Relaxed structures: AuSn4 with Fe on 1 of 4 Au sites and Pb on 2 of 16 Sn sites

The cell and atoms relaxed within their starting symmetry. The learned potential PET-MAD chose the sites of any additives.

The crystal (Au3FePb2Sn14), relaxed in r2SCAN:
{"group": "C2", "cell": {"a": 13.177, "b": 13.135, "c": 6.689, "beta": 118.66}, "sites": [["Au", "2a", 0, 0.5119, 0], ["Au", "4c", 0.2485, 0.7527, 0.0077], ["Fe", "2a", 0, 0.0042, 0], ["Pb", "4c", 0.1531, 0.3365, 0.283], ["Sn", "4c", 0.0199, 0.1622, 0.7494], ["Sn", "4c", 0.0221, 0.6734, 0.7419], ["Sn", "4c", 0.1013, 0.9283, 0.7514], ["Sn", "4c", 0.102, 0.4208, 0.7468], ["Sn", "4c", 0.129, 0.842, 0.2325], ["Sn", "4c", 0.2213, 0.0786, 0.2369], ["Sn", "4c", 0.2326, 0.5878, 0.271]]}
